NbTiMo4 (Cmmm)

NbTiMo4 was derived from NbWMo4 (Cmmm; itself a constructed crystal) by replacing W by Ti.

Method
Structure relaxed by r2SCAN in a DFT program. Relaxed separately: the hybrid HSE06.

Computing times, on virtual CPUs of a shared AMD EPYC server
Method | k-points | One run
r2SCAN | 9×9×8 | 47 s on 1 CPU
r2SCAN+rVV10+SOC | 9×9×8 | 76 s on 2 CPUs
HISS | 7×7×7 | 45 s on 4 CPUs
HSE06 | 7×7×7 | 44 s on 4 CPUs
PBEsol+DMFT (w2dynamics) | 8×8×8 | not given
One run is the wall time to compute the 6-atom cell from scratch, at fixed geometry with those k-points, plus any analysis of its bands, orbitals and charges, which differs between methods. DMFT's k-points and times are for primitive cells, which can have fewer atoms, and one run covers its bands and all the iterations of its loop.

The plasma energy is the unscreened one, from the bands' slopes on the Fermi surface, which was sampled on a fine grid of its own, and not on the k-mesh. It is not the plasmon's energy, which is shifted by transitions between bands. Among metals that have been measured, Drude fits to optical data mostly come within 10% of such values for simple and noble metals. They are up to about 40% lower for transition metals and their compounds, and lower still for strongly correlated ones. The mean over directions is a root mean square. The resistivity is only the part that phonons cause in a perfect, ordered crystal, by the Boltzmann equation with harmonic phonons and no thermal expansion. In tests, half of 74 compounds measured 1.1 to 2 times r2SCAN's value, or 1.2 to 2.1 times PBEsol's, in part from their defects. A quarter measured more, carbides often several times as much, and a few about a third less than was computed. The mean over directions is the inverse of the mean conductivity, and is near a polycrystal's value. HSE06 tends to make a metal's bands too wide and its moments too large, so a GGA is often nearer to measurement.

Structure
data_NbTiMo4
_symmetry_space_group_name_H-M 'Cmmm'
_symmetry_Int_Tables_number 65
_cell_length_a 4.469
_cell_length_b 9.609
_cell_length_c 4.471
_cell_angle_alpha 90
_cell_angle_beta 90
_cell_angle_gamma 90
loop_
_atom_site_label
_atom_site_fract_x
_atom_site_fract_y
_atom_site_fract_z
Nb1 0 0 0
Mo1 0 0.329 0
Mo2 0 0.1731 0.5
Ti1 0 0.5 0.5

Properties
Property | r2SCAN | HSE06
Formation energy (eV/atom) | −0.148 | −0.146
Volume per atom (Å³) | 16.00 | 15.78
Resistivity from phonons at 300 K (mean over directions), in μΩ cm | 6.57 | n/a
Drude plasma energy (mean over directions), in eV | 6.48 | n/a

It has no band gap in r2SCAN. It has none in HISS or HSE06 either. Dynamical mean-field theory (PBEsol+DMFT in w2dynamics; U = 3.2 eV and J = 0.53 eV on Mo d; U = 3 eV and J = 0.48 eV on Nb d; U = 3.7 eV and J = 0.57 eV on Ti d) describes the paramagnet at 600 K. Such results depend on U and J. The paramagnet is a Fermi liquid. It has a mass enhancement of 1.1 and no large unscreened d moment.

Stability
At 0 K, r2SCAN finds no imaginary vibration in a supercell of 162 atoms.